Relaxed structures: amorphous Si69La12Al10P9 oxide

A learned potential made each cell by melting and quenching, and DFT then relaxed it at 0 K.

A cell of the glass, with its volume free (Al3La4O64P3Si23), relaxed in r2SCAN+rVV10:
97
Lattice="11.2844 0 0 0 11.2844 0 0 0 11.2844" pbc="T T T"
O 6.976 10.106 0.225
O 0.505 4.189 0.28
O 4.42 4.461 0.327
O 6.505 1.391 0.758
O 0.743 1.547 0.781
O 7.388 3.911 0.895
O 9.622 5.372 1.206
O 2.196 7.891 1.168
Si 7.074 11.252 1.335
O 8.627 0.276 1.775
Si 8.617 4.285 1.878
O 9.422 2.874 2.046
Si 1.014 0.925 2.243
O 1.362 10.657 2.15
La 3.467 4.127 2.32
P 1.906 7.465 2.593
O 6.179 10.795 2.613
Si 9.321 1.404 2.73
O 2.231 1.848 2.873
O 2.254 6.019 2.855
O 10.863 1.001 3.08
O 0.556 7.895 3.119
O 8.081 4.953 3.234
O 2.911 8.362 3.508
O 5.154 4.155 3.568
O 8.343 1.561 3.994
O 7.435 9 4.025
Si 6.253 10.137 4.086
O 10.471 4.859 4.167
O 9.108 7.202 4.19
Si 9.016 5.576 4.402
La 0.807 9.86 4.491
Si 2.298 1.971 4.574
O 1.374 3.347 4.64
O 4.912 9.432 4.597
O 9.781 9.572 4.631
P 8.695 8.558 4.84
Si 3.786 8.326 4.882
O 1.67 0.614 5.072
O 3.75 2.409 5.066
Al 5.169 3.439 5.116
O 6.549 0.011 5.157
Si 11.272 3.92 5.204
O 4.417 6.881 5.197
Si 7.462 1.321 5.328
O 6.618 2.63 5.735
O 10.375 2.655 5.696
O 8.461 5.232 5.853
O 2.752 8.717 6.065
O 8.281 8.337 6.263
O 5.231 4.719 6.416
O 8.506 0.989 6.517
O 0.291 4.837 6.486
Si 4.296 6.036 6.578
O 2.756 5.636 6.82
Si 9.807 1.81 6.926
O 0.891 10.082 7.123
Si 1.545 4.805 7.486
O 10.903 0.839 7.581
La 7.393 4.634 7.591
Al 2.229 9.085 7.713
O 9.81 9.891 7.689
O 1.966 3.252 7.78
O 4.796 6.999 7.793
Al 8.771 8.382 8.009
O 9.266 2.902 8.061
P 11.052 10.618 8.054
O 7.426 6.981 8.257
O 10.174 7.308 8.336
O 3.746 1.336 8.62
O 3.286 9.989 8.696
O 0.97 5.52 8.803
Si 3.038 2.748 8.898
Si 5.962 7.111 8.943
O 1.43 8.062 8.937
O 4.076 3.994 8.968
Si 0.236 6.964 9.115
O 7.89 9.407 9.139
O 5.668 10.942 9.382
Si 4.059 11.21 9.426
O 0.211 10.626 9.492
Si 9.636 2.961 9.653
O 5.904 5.661 9.697
O 11.088 2.342 9.828
O 5.677 8.345 9.933
O 6.209 3.166 10.019
O 9.647 4.541 10.033
Si 6.596 9.731 9.967
Si 5.072 4.362 10.198
O 2.338 2.694 10.363
O 8.529 2.16 10.501
O 11.126 6.694 10.711
O 3.462 11.212 10.921
Si 0.869 2.712 10.977
La 1.783 9.77 11.138
Si 7.142 2.623 11.227
Si 10.589 5.26 11.212

A cell of the glass, with its volume free (Al3La4O64P3Si23), relaxed in r2SCAN+rVV10:
97
Lattice="11.0769 0 0 0 11.0769 0 0 0 11.0769" pbc="T T T"
O 3.7 10.417 0.077
O 6.211 10.408 0.418
O 4.736 7.981 0.517
Si 7.791 10.617 0.635
Si 8.329 2.4 0.735
Si 1.459 3.004 0.663
O 7.325 3.663 0.73
O 0.111 7.069 0.673
O 4.84 1.627 0.854
O 6.209 5.928 0.94
Si 6.239 7.546 0.853
O 2.228 8.382 0.865
Si 3.683 9.087 1.004
O 7.827 1.005 1.328
La 9.695 5.372 1.398
O 0.777 4.194 1.508
O 2.356 2.024 1.596
O 9.597 2.811 1.64
P 1.008 7.784 1.637
O 8.499 9.631 1.712
Si 3.905 2.08 2.097
O 0.281 9.061 2.167
O 6.671 8.1 2.368
O 4.076 9.477 2.531
O 9.067 7.334 2.564
P 8.144 8.483 2.69
O 4.043 3.509 2.812
O 1.476 6.902 2.779
O 10.523 0.367 2.916
Al 10.189 2.043 3.142
Si 0.486 10.286 3.229
O 2.007 10.807 3.203
O 4.21 0.996 3.325
O 8.477 4.668 3.294
O 6.643 2.837 3.384
La 2.146 4.7 3.531
Si 3.551 10.592 3.578
O 0.523 2.8 3.862
P 7.825 3.52 4.04
O 8.157 9.131 4.072
O 8.946 2.448 4.363
O 0.33 9.65 4.714
O 4.04 5.304 4.87
La 4.943 3.003 5.094
O 3.896 10.124 5.074
Si 0.96 2.516 5.444
O 2.538 2.882 5.379
O 7.315 3.94 5.441
Si 8.568 9.175 5.671
O 0.55 0.97 5.837
O 5.464 7.366 5.917
O 9.361 10.567 5.935
O 9.384 7.853 6.049
Si 10.988 10.573 5.982
Si 4.384 6.19 6.158
O 0.057 3.513 6.311
O 7.19 9.281 6.458
O 5.091 0.765 6.647
Si 4.19 10.48 6.636
O 3.032 6.808 6.816
La 9.036 3.382 7.01
Si 6.098 8.281 7.113
O 5.143 5.196 7.206
O 0.412 6.846 7.168
O 9.182 5.516 7.34
O 0.336 9.834 7.344
Si 9.872 6.968 7.353
O 2.778 10.622 7.383
O 4.921 9.33 7.507
O 6.21 2.947 7.771
Si 1.832 6.855 7.904
Al 6.082 1.211 8.042
O 7.801 0.87 8.09
O 6.657 7.436 8.334
Si 1.656 9.874 8.278
O 3.741 3.475 8.425
Si 5.231 4.085 8.351
O 1.352 2.631 8.599
O 10.297 1.127 8.69
O 1.935 5.436 8.749
O 9.458 7.706 8.731
O 1.983 8.317 8.694
Si 2.321 3.879 9.064
Si 8.82 0.855 9.317
Si 0.673 1.385 9.412
O 1.377 10.995 9.449
O 5.283 0.79 9.494
Al 7.969 7.238 9.468
O 5.703 4.579 9.805
O 8.612 2.218 10.212
O 8.142 5.591 10.265
O 8.66 10.674 10.333
O 2.439 3.739 10.669
O 0.478 1.976 10.915
Si 6.812 4.907 10.917
O 7.379 8.039 10.923
Si 5.001 0.314 10.975

A cell of the glass, with its volume free (Al3La4O64P3Si23), relaxed in r2SCAN+rVV10:
97
Lattice="11.2363 0 0 0 11.2363 0 0 0 11.2363" pbc="T T T"
O 9.285 9.524 0.138
O 3.864 2.738 0.156
O 1.238 3.087 0.203
O 9.838 3.575 0.209
Si 2.447 2.004 0.278
O 9.354 6.94 0.576
O 6.662 7.165 0.558
Al 8.153 10.712 0.628
O 0.512 11.047 0.637
O 8.758 1.117 0.683
O 2.979 7.882 0.882
O 0.326 8.314 0.926
O 4.288 5.258 1.013
Si 1.453 7.175 0.987
Si 9.962 8.39 1.034
O 6.966 3.582 1.139
O 2.418 1.222 1.689
Si 1.297 0.087 2.059
O 1.271 6.268 2.287
La 5.316 6.739 2.313
O 7.736 10.569 2.379
O 2.032 10 2.545
O 9.607 8.688 2.585
La 7.733 2.123 2.743
O 0.258 0.691 3.129
O 9.792 2.794 3.071
Si 8.262 9.303 3.268
O 7.232 8.049 3.436
Si 0.785 6.413 3.869
Si 10.69 1.825 3.963
O 6.243 5.147 4.023
Al 2.354 9.196 4.012
O 10.441 6.323 4.157
O 4.113 8.585 4.157
O 1.454 7.784 4.379
O 1.499 5.104 4.558
O 9.562 0.978 4.82
O 7.053 2.925 4.829
O 8.818 9.692 4.76
O 0.475 2.624 4.931
La 8.368 6.548 4.894
P 6.272 4.151 5.213
O 2.315 10.434 5.237
P 4.881 8.615 5.499
O 5.929 9.722 5.502
O 4.832 3.648 5.594
Si 1.057 3.963 5.601
Si 9.296 10.915 5.747
O 5.484 7.281 5.835
O 6.908 4.917 6.391
O 2.362 3.544 6.463
O 11.195 4.567 6.65
O 10.661 10.593 6.56
O 3.877 8.952 6.679
Si 2.632 10.052 6.729
O 8.125 11.133 6.801
O 5.458 0.71 6.942
Si 3.867 3.785 6.93
Al 6.546 10.549 6.935
O 8.111 7.45 7.028
O 1.451 9.325 7.531
O 3.107 0.157 7.596
O 4.263 5.151 7.617
Si 11.193 9.864 7.896
P 4.379 0.97 7.957
O 4.086 2.469 7.975
Si 0.067 5.266 8.098
La 5.967 6.479 8.06
O 1.449 6.132 8.219
O 9.971 6.131 8.327
Si 9.114 7.503 8.288
O 10.178 8.691 8.289
O 6.132 9.672 8.408
O 0.141 10.798 9.191
O 0.207 4.199 9.282
O 4.828 0.508 9.357
O 8.067 7.573 9.546
Si 2.33 6.109 9.577
O 3.435 7.35 9.562
Si 5.696 10.356 9.813
O 10.461 1.873 9.924
O 3.069 4.726 9.908
O 7.774 2.675 10.01
O 5.586 4.236 10.125
O 2.184 0.962 10.279
O 2.118 9.576 10.286
O 7.852 5.254 10.385
Si 1.188 10.908 10.405
Si 11.166 3.259 10.532
O 4.705 9.365 10.638
Si 3.312 8.585 10.656
Si 9.115 2.208 10.802
Si 7.038 3.909 10.811
O 1.322 6.377 10.824
O 6.819 10.819 10.801
Si 4.193 4.277 10.996
Si 7.977 6.754 10.985

A cell of the glass, with its volume free (Al5La4O67P3Si23), relaxed in r2SCAN+rVV10:
102
Lattice="11.2716 0 0 0 11.2716 0 0 0 11.2716" pbc="T T T"
O 0.17 7.965 0.038
Si 5.785 8.538 0.236
O 4.077 8.687 0.186
Si 9.672 0.013 0.311
O 6.972 3.165 0.282
O 6.311 10.017 0.298
P 3.139 9.883 0.367
O 3.866 3.349 0.544
La 6.362 0.844 0.924
O 1.364 1.654 0.919
Si 4.37 4.832 0.916
O 0.773 5.524 0.874
O 10.79 10.368 1.056
O 1.934 9.407 1.154
O 3.778 10.965 1.231
O 8.535 0.595 1.265
Si 0.304 9.005 1.266
O 6.177 7.605 1.509
P 7.017 3.858 1.601
O 5.798 4.836 1.738
O 3.252 5.474 1.934
O 8.303 4.52 2.006
Si 1.709 5.103 2.133
Si 1.347 1.912 2.483
O 1.395 3.579 2.567
O 6.682 2.709 2.68
O 0.102 8.433 2.718
O 7.702 9.032 3.049
Si 6.568 7.851 3.101
Al 3.596 11.105 3.055
O 11.181 1.628 3.164
O 2.52 1.148 3.258
La 10.179 4.037 3.346
O 5.319 11.267 3.329
O 0.941 5.816 3.416
O 5.155 8.388 3.762
O 2.966 9.766 4.042
O 9.668 10.787 4.042
O 7.082 6.673 4.054
O 2.718 7.235 4.078
O 8.786 2.129 4.165
Si 7.258 2.621 4.268
Si 8.495 9.697 4.315
Si 3.758 8.417 4.54
Al 10.271 1.176 4.65
La 0.418 9.473 4.669
Si 5.967 0.04 4.822
O 7.157 4.078 4.816
P 1.664 6.287 4.777
O 6.316 1.596 5.048
O 7.286 10.442 5.124
O 9.233 8.526 5.164
O 10.935 2.772 5.404
O 9.971 5.135 5.388
Al 6.754 5.613 5.425
O 0.654 7.213 5.476
O 2.185 5.177 5.559
O 4.818 10.767 5.847
O 5.126 5.869 5.945
O 11.155 0.245 5.993
O 3.834 8.186 6.151
Si 10.27 3.849 6.365
La 9.862 7.154 6.802
Si 4.708 7.024 6.943
O 8.905 3.187 6.987
O 7.699 5.53 7.032
O 10.995 9.207 7.166
O 6.105 7.77 7.398
Si 10.889 10.796 7.433
Si 4.703 11.069 7.431
O 5.701 1.048 7.575
O 11.022 4.533 7.658
O 3.184 0.186 7.816
Si 7.969 4.168 7.901
O 9.463 0.058 7.984
O 3.962 6.609 8.313
O 6.697 3.315 8.423
O 7.646 9.57 8.423
O 5.066 9.889 8.479
Si 6.253 8.782 8.635
O 0.728 11.164 8.587
Si 6.246 1.829 8.87
Si 2.204 0.207 9.075
Si 8.396 10.852 9.096
O 3.228 4.204 9.237
O 8.912 4.524 9.194
Si 10.541 4.564 9.235
O 7.417 0.855 9.488
Si 3.461 5.751 9.579
O 10.859 6.085 9.733
O 2.167 1.684 9.783
O 5.028 1.821 9.936
O 6.158 7.956 10.031
O 0.098 3.579 10.148
O 2.132 6.538 10.122
Al 3.585 2.797 10.174
O 2.712 10.414 10.254
O 9.032 10.276 10.446
O 10.408 1.125 10.692
Al 0.563 2.033 10.722
Si 0.695 6.523 10.835
O 4.499 5.776 10.87

A cell of the glass, with its volume free (Al3La4O66P3Si24), relaxed in r2SCAN+rVV10:
100
Lattice="11.2978 0 0 0 11.2978 0 0 0 11.2978" pbc="T T T"
O 8.31 3.635 0.027
O 3.163 0.516 0.082
O 10.483 5.005 0.081
O 3.308 5.082 0.092
O 8.81 7.204 0.208
O 8.819 10.654 0.176
O 5.875 4.293 0.325
O 0.236 10.864 0.284
Si 4.43 1.506 0.412
Si 4.427 4.358 1.009
O 0.474 8.135 1.146
O 5.548 8.641 1.069
La 2.411 9.573 1.111
Si 10.144 10.786 1.093
O 5.488 0.573 1.307
O 3.975 2.792 1.325
P 10.795 2.242 1.562
O 0.946 2.159 1.695
Si 8.538 6.768 1.703
O 9.971 0.982 1.879
O 3.063 7.66 1.861
O 8.15 5.15 2.028
O 10.033 9.647 2.231
O 10.08 3.442 2.281
O 4.41 5.285 2.36
O 7.482 7.687 2.518
Si 10.812 8.205 2.451
O 9.906 6.887 2.552
Si 6.084 8.458 2.591
Si 5.365 0.095 2.835
O 7.762 2.758 2.792
P 8.682 4.007 2.863
Si 3.804 6.696 2.899
O 3.747 0.026 3.11
O 6.125 9.995 3.134
O 5.066 7.589 3.474
O 5.937 1.207 3.843
O 1.885 9.979 3.894
O 0.094 8.259 3.96
Si 7.417 1.735 4.096
O 8.473 0.491 4.181
O 2.813 6.394 4.154
O 8.935 4.425 4.257
Si 2.935 11.062 4.5
Si 0.592 9.514 4.814
O 10.838 10.763 4.799
O 2.511 3.801 4.924
O 11.046 3.463 5.197
O 1.994 0.848 5.271
Si 9.503 0.121 5.406
O 7.579 2.603 5.414
Si 2.781 5.37 5.383
Al 9.37 3.284 5.641
O 4.005 10.558 5.59
Si 1.134 3.776 5.866
O 9.649 1.48 6.287
O 1.404 5.358 6.322
O 4.102 5.615 6.278
O 1.046 9.187 6.302
O 8.865 10.281 6.409
Si 1.888 1.196 6.869
O 5.946 0.333 7.048
O 8.823 4.161 7.028
O 1.356 2.692 7.084
Si 4.444 11.151 7.058
O 3.401 1.059 7.453
La 7.533 1.643 7.687
O 0.961 0.226 7.829
Si 4.366 6.089 7.796
O 5.985 6.353 7.846
O 7.835 8.383 7.935
Si 8.895 9.597 7.876
Al 0.693 9.76 7.887
O 3.623 7.499 8.094
O 4.177 9.995 8.136
O 10.386 9.164 8.373
Si 8.422 4.518 8.497
Si 7.115 7.136 8.684
O 3.775 5.024 8.837
O 7.101 3.695 8.946
O 8.36 6.083 8.917
Si 3.365 8.847 8.9
O 8.401 10.803 8.867
O 1.794 9.184 9.144
O 9.737 3.836 9.309
O 1.47 6.113 9.805
O 1.899 3.448 9.9
Si 2.558 4.928 9.964
O 6.388 7.661 10.021
La 1.401 1.416 10.225
O 7.602 1.421 10.231
O 5.179 2.038 10.404
La 10.925 7.16 10.396
O 4.054 8.875 10.4
Si 7.759 11.139 10.363
O 6.405 10.252 10.451
Al 6.654 3.066 10.613
Si 5.661 8.864 10.796
P 9.705 3.859 10.86
O 10.499 2.506 11.277

A cell of the glass, with its volume free (Al3La4O64P3Si23), relaxed in r2SCAN+rVV10:
97
Lattice="11.488 0 0 0 11.488 0 0 0 11.488" pbc="T T T"
O 0.883 0.805 0.11
Si 4.717 1.245 0.182
O 11.057 10.079 0.209
O 5.045 9.595 0.44
O 6.032 0.552 0.842
O 0.083 7.6 0.773
O 3.515 4.666 0.921
Si 1.376 6.644 0.941
O 2.758 9.82 1.125
O 3.804 2.002 1.316
O 6.429 5.834 1.291
O 0.855 5.215 1.449
Si 11.102 9.017 1.409
Si 5.925 10.514 1.434
O 7.266 9.604 1.495
O 7.496 3.609 1.949
Si 3.754 3.513 1.988
O 2.324 7.348 2.082
O 9.687 8.962 2.155
O 11.425 2.911 2.307
O 8.719 0.034 2.424
La 1.276 0.864 2.358
Si 2.311 8.93 2.401
Si 6.457 4.773 2.48
La 9.182 2.223 2.631
Si 0.905 4.135 2.619
O 0.747 9.45 2.552
Si 8.471 9.964 2.568
O 5.075 3.884 2.797
O 2.371 3.431 2.862
O 5.307 10.667 2.912
O 3.043 0.42 3.732
O 3.213 9.274 3.699
O 10.976 0.651 3.888
O 6.826 5.425 3.896
Si 4.022 10.685 3.883
O 0.561 4.957 4.013
O 7.939 9.542 4.05
O 9.709 4.109 4.3
P 10.907 4.611 5.008
O 8.895 1.556 5.124
Si 10.209 0.532 5.278
O 4.738 10.732 5.402
Si 6.832 5.047 5.46
O 7.143 3.448 5.588
Si 8.516 9.448 5.557
O 9.385 8.099 5.693
O 6.448 1.039 5.775
O 9.597 10.624 5.777
O 10.713 5.879 5.865
O 0.054 3.57 5.951
O 8.117 5.81 6.066
Si 7.735 2.091 6.16
O 5.515 5.455 6.233
P 5.265 0.302 6.354
Si 9.38 6.687 6.428
O 11.173 1.022 6.485
O 4.088 1.374 6.515
O 7.307 9.511 6.633
Si 0.133 2.424 7.11
O 1.82 2.31 7.179
O 4.903 8.784 7.547
P 2.913 1.338 7.586
O 8.23 1.984 7.651
O 5.62 11.202 7.703
O 2.462 11.418 7.715
Al 5.287 5.688 7.941
Si 6.27 9.574 7.897
O 9.412 6.861 8.032
O 2.216 8.737 7.968
O 3.821 6.587 8.298
O 10.859 2.824 8.42
Si 3.655 8.169 8.432
O 5.318 3.983 8.543
O 6.745 6.491 8.557
Al 1.534 10.172 8.595
O 8.477 4.481 8.74
O 3.576 1.863 8.837
Al 9.156 2.851 8.916
Si 8.286 6.072 8.926
O 0.077 10.959 9.187
O 6.842 9.363 9.338
Si 4.299 3.208 9.461
O 3.077 4.117 9.974
O 3.953 8.763 9.989
O 1.976 10.148 10.358
O 8.316 6.357 10.523
O 8.723 2.597 10.582
O 4.936 5.9 10.598
O 5.166 2.481 10.678
Si 0.532 11.001 10.751
O 3.897 0.091 10.918
Si 3.478 5.383 10.948
La 7.264 4.142 11.037
La 6.397 7.703 10.973
O 2.244 6.453 11.074
Si 3.54 9.948 11.119
